Relaxed surfaces of N3Ti4Ge2 (P-3m1)

Miller indices refer to the conventional cell with roughly a = 3.0 Å, c = 13.6 Å. A slab's termination, or an adsorbate's site, needn't be the most stable one. Unless it was free, the lattice is the bulk crystal's, which may come from another functional.

A (0001) slab (2 Ge, 3 N and 4 Ti atoms), relaxed in r2SCAN:
9
Lattice="3.0111 0 0 -1.5055 2.6077 0 0 0 26.0601" pbc="T T F"
Ge 1.506 0.869 7.193
Ti 0 0 9.457
N 0 1.738 10.577
Ti 1.506 0.869 11.785
N 0 0 13.03
Ti 0 1.738 14.275
N 1.506 0.869 15.483
Ti 0 0 16.603
Ge 0 1.738 18.867

A (01-13) slab (10 Ge, 15 N and 20 Ti atoms), relaxed in r2SCAN:
45
Lattice="3.0111 0 0 -1.5055 15.5919 0 0 0 24.6303" pbc="T T F"
Ti 0 8.719 7.467
N 1.506 10.06 7.489
Ge 1.506 6.416 7.6
Ge 0 3.919 7.765
Ti 0 11.519 7.851
N 1.506 12.99 7.854
N 0 0.318 8.028
Ti 0 14.444 8.114
Ti 1.506 1.689 8.255
Ti 1.506 9.857 9.656
N 0 11.304 9.847
Ge 0 7.61 9.882
Ge 1.506 5.282 10.016
Ti 1.506 12.761 10.022
N 0 14.271 10.102
Ti 0 0.208 10.206
N 1.506 1.671 10.301
Ti 0 3.099 10.44
Ti 0 11.177 11.925
N 1.506 12.592 12.118
Ge 1.506 8.938 12.206
Ti 0 14.083 12.225
N 0 0 12.315
Ti 1.506 1.508 12.405
Ge 0 6.654 12.424
N 0 2.999 12.512
Ti 1.506 4.415 12.705
Ti 1.506 12.493 14.19
N 0 13.921 14.33
Ti 1.506 15.384 14.425
N 1.506 1.321 14.529
Ti 0 2.831 14.608
Ge 0 10.31 14.614
Ge 1.506 7.982 14.748
N 1.506 4.288 14.784
Ti 0 5.735 14.975
Ti 0 13.903 16.375
Ti 1.506 1.148 16.516
N 1.506 15.274 16.602
N 0 2.602 16.776
Ti 1.506 4.073 16.78
Ge 1.506 11.673 16.865
Ge 0 9.176 17.03
N 0 5.532 17.142
Ti 1.506 6.873 17.163

A (01-12) slab (10 Ge, 15 N and 20 Ti atoms), relaxed in r2SCAN with the first 17 atoms held:
45
Lattice="3.0111 0 0 0 14.4606 0 0 0 26.8174" pbc="T T F"
Ti 0 2.421 11.336
N 1.506 3.847 11.716
Ti 0 5.231 12.113
Ge 1.506 7.492 12.171
Ge 0 9.79 12.214
Ti 1.506 12.051 12.272
N 0 13.435 12.669
Ti 1.506 0.4 13.049
N 0 1.881 13.409
Ti 1.506 3.362 13.768
N 0 4.788 14.149
Ti 1.506 6.171 14.546
Ge 0 8.433 14.603
Ge 1.506 10.73 14.647
Ti 0 12.992 14.704
N 1.506 14.375 15.101
Ti 0 1.341 15.482
Ge 0 8.106 7.438
Ti 1.506 10.311 7.575
N 0 11.648 7.779
Ti 1.506 13.028 8.322
N 0 0.023 8.551
Ti 1.506 1.404 9.049
Ge 0 6.268 9.149
N 0 2.844 9.234
Ti 1.506 4.173 9.644
Ge 1.506 8.8 9.816
Ti 0 11.121 9.888
N 1.506 12.513 10.257
Ti 0 13.92 10.657
N 1.506 0.936 10.984
N 1.506 2.826 15.833
Ti 0 4.303 16.16
N 1.506 5.709 16.56
Ti 0 7.102 16.929
Ge 1.506 9.422 17.002
Ti 1.506 14.05 17.174
N 0 0.918 17.584
Ge 0 11.955 17.668
Ti 1.506 2.358 17.769
N 0 3.739 18.266
Ti 1.506 5.195 18.495
N 0 6.575 19.039
Ti 1.506 7.911 19.242
Ge 0 10.117 19.38

A (10-11) slab (10 Ge, 15 N and 20 Ti atoms), relaxed in r2SCAN:
45
Lattice="3.0111 0 0 1.5055 13.7371 0 0 0 31.4251" pbc="T T F"
Ti 3.011 9.771 7.672
N 1.506 10.799 8.461
Ge 3.011 7.315 8.61
Ti 3.011 11.684 9.696
Ti 1.506 9.281 9.971
N 1.506 12.772 10.662
Ge 1.506 6.813 10.983
N 3.011 10.199 11.062
Ti 3.011 13.675 11.803
Ti 1.506 11.168 12.147
Ge 1.506 4.516 12.325
Ti 3.011 8.72 12.478
N 3.011 1.07 12.72
N 3.011 12.255 13.193
N 1.506 9.62 13.585
Ti 1.506 2.027 13.707
Ge 3.011 6.297 13.716
Ti 1.506 13.336 14.297
Ti 3.011 10.679 14.644
Ge 3.011 3.928 14.987
Ti 1.506 8.19 15.069
N 1.506 0.647 15.306
N 1.506 11.757 15.713
N 3.011 9.13 16.12
Ti 3.011 1.587 16.356
Ge 1.506 5.849 16.438
Ti 3.011 12.835 16.781
Ti 1.506 10.178 17.128
Ge 1.506 3.48 17.709
Ti 3.011 7.75 17.718
N 3.011 0.157 17.84
N 3.011 11.259 18.232
N 1.506 8.707 18.705
Ti 1.506 1.057 18.947
Ge 3.011 5.261 19.1
Ti 1.506 12.346 19.278
Ti 3.011 9.839 19.622
Ge 3.011 2.964 20.443
N 3.011 13.315 20.363
N 1.506 10.742 20.763
Ti 3.011 0.496 21.454
Ti 3.011 11.831 21.729
Ge 1.506 2.462 22.815
N 1.506 12.716 22.964
Ti 1.506 0.006 23.753

A (01-11) slab (10 Ge, 15 N and 20 Ti atoms), relaxed in r2SCAN with the first 23 atoms held:
45
Lattice="3.0111 0 0 -1.5055 13.7371 0 0 0 29.1551" pbc="T T F"
Ge 0 6.237 11.564
N 1.506 0.495 11.789
Ge 1.506 8.49 12.014
Ti 0 1.889 12.405
Ti 0 10.706 12.471
N 1.506 3.225 13.032
N 1.506 11.997 13.106
Ti 0 4.516 13.667
Ti 0 13.333 13.733
Ge 1.506 6.732 14.124
N 0 0.99 14.349
Ge 0 8.985 14.574
Ti 1.506 2.384 14.965
Ti 1.506 11.201 15.031
N 0 3.72 15.592
N 0 12.492 15.666
Ti 1.506 5.011 16.228
Ti 0 0.091 16.294
Ge 0 7.227 16.685
N 1.506 1.485 16.909
Ge 1.506 9.48 17.134
Ti 0 2.879 17.525
Ti 0 11.696 17.591
Ti 0 9.918 7.554
N 1.506 11.134 7.97
Ti 0 12.423 8.776
N 0 0.065 9.252
Ge 0 7.987 9.28
Ti 1.506 10.234 9.948
Ti 1.506 1.346 9.982
N 0 2.767 10.417
N 0 11.532 10.578
Ti 1.506 3.955 11.121
Ti 1.506 12.852 11.21
N 1.506 4.193 18.15
N 1.506 12.96 18.245
Ti 1.506 0.613 18.711
Ti 0 5.485 18.78
Ge 1.506 7.731 19.34
N 0 1.898 19.452
Ti 1.506 3.286 19.951
Ge 0 9.912 19.957
N 0 4.539 20.751
Ti 1.506 5.792 21.236
Ge 0 7.963 21.75

A (20-21) slab (16 Ge, 24 N and 32 Ti atoms), relaxed in r2SCAN:
72
Lattice="3.0111 0 0 1.5055 27.1004 0 0 0 29.6669" pbc="T T F"
Ti 3.011 9.909 7.643
N 1.506 11.008 8.324
Ge 3.011 7.545 8.81
Ti 3.011 23.404 8.949
Ti 3.011 12.003 9.471
N 1.506 24.459 9.677
Ti 1.506 9.637 9.971
Ge 3.011 21.064 10.02
N 1.506 13.183 10.323
Ti 3.011 25.441 10.841
N 3.011 10.643 10.976
Ge 1.506 7.267 11.162
Ti 1.506 23.035 11.307
Ti 3.011 14.191 11.37
Ge 3.011 18.836 11.525
N 1.506 26.621 11.683
Ti 1.506 11.713 11.958
N 1.506 15.417 12.175
N 3.011 24.062 12.326
Ti 3.011 9.319 12.547
Ti 1.506 0.538 12.727
Ge 1.506 20.74 12.683
Ge 1.506 5.23 12.818
N 3.011 12.922 12.869
Ti 3.011 16.473 13.071
Ti 1.506 25.154 13.31
N 3.011 1.77 13.528
N 1.506 10.303 13.556
Ti 1.506 14.087 13.884
Ti 3.011 22.755 13.918
Ge 3.011 7.078 14.09
Ge 1.506 18.474 14.222
N 3.011 26.367 14.222
Ti 1.506 2.823 14.416
Ti 3.011 11.484 14.427
N 3.011 15.256 14.76
N 1.506 23.763 14.907
Ti 3.011 0.435 15.24
Ti 1.506 9.097 15.251
N 1.506 12.653 15.445
Ge 3.011 20.546 15.444
Ge 3.011 4.841 15.577
Ti 1.506 16.264 15.748
Ti 3.011 24.932 15.783
N 1.506 1.616 16.11
N 3.011 10.149 16.139
Ti 3.011 13.866 16.357
Ti 1.506 22.546 16.596
Ge 1.506 6.69 16.848
N 1.506 26.098 16.798
Ti 1.506 11.382 16.94
Ge 3.011 18.28 16.984
Ti 3.011 2.601 17.12
N 1.506 14.957 17.341
N 3.011 23.603 17.492
Ti 1.506 0.206 17.709
N 3.011 12.399 17.984
Ge 1.506 20.184 18.142
Ti 1.506 24.828 18.296
Ti 3.011 15.985 18.36
Ge 1.506 4.652 18.505
N 3.011 1.276 18.691
Ti 1.506 13.579 18.826
N 3.011 25.836 19.344
Ge 1.506 17.956 19.647
Ti 1.506 2.282 19.696
N 3.011 14.56 19.99
Ti 1.506 27.017 20.196
Ti 1.506 15.615 20.718
Ge 3.011 4.374 20.857
N 1.506 0.912 21.343
Ti 3.011 2.01 22.024
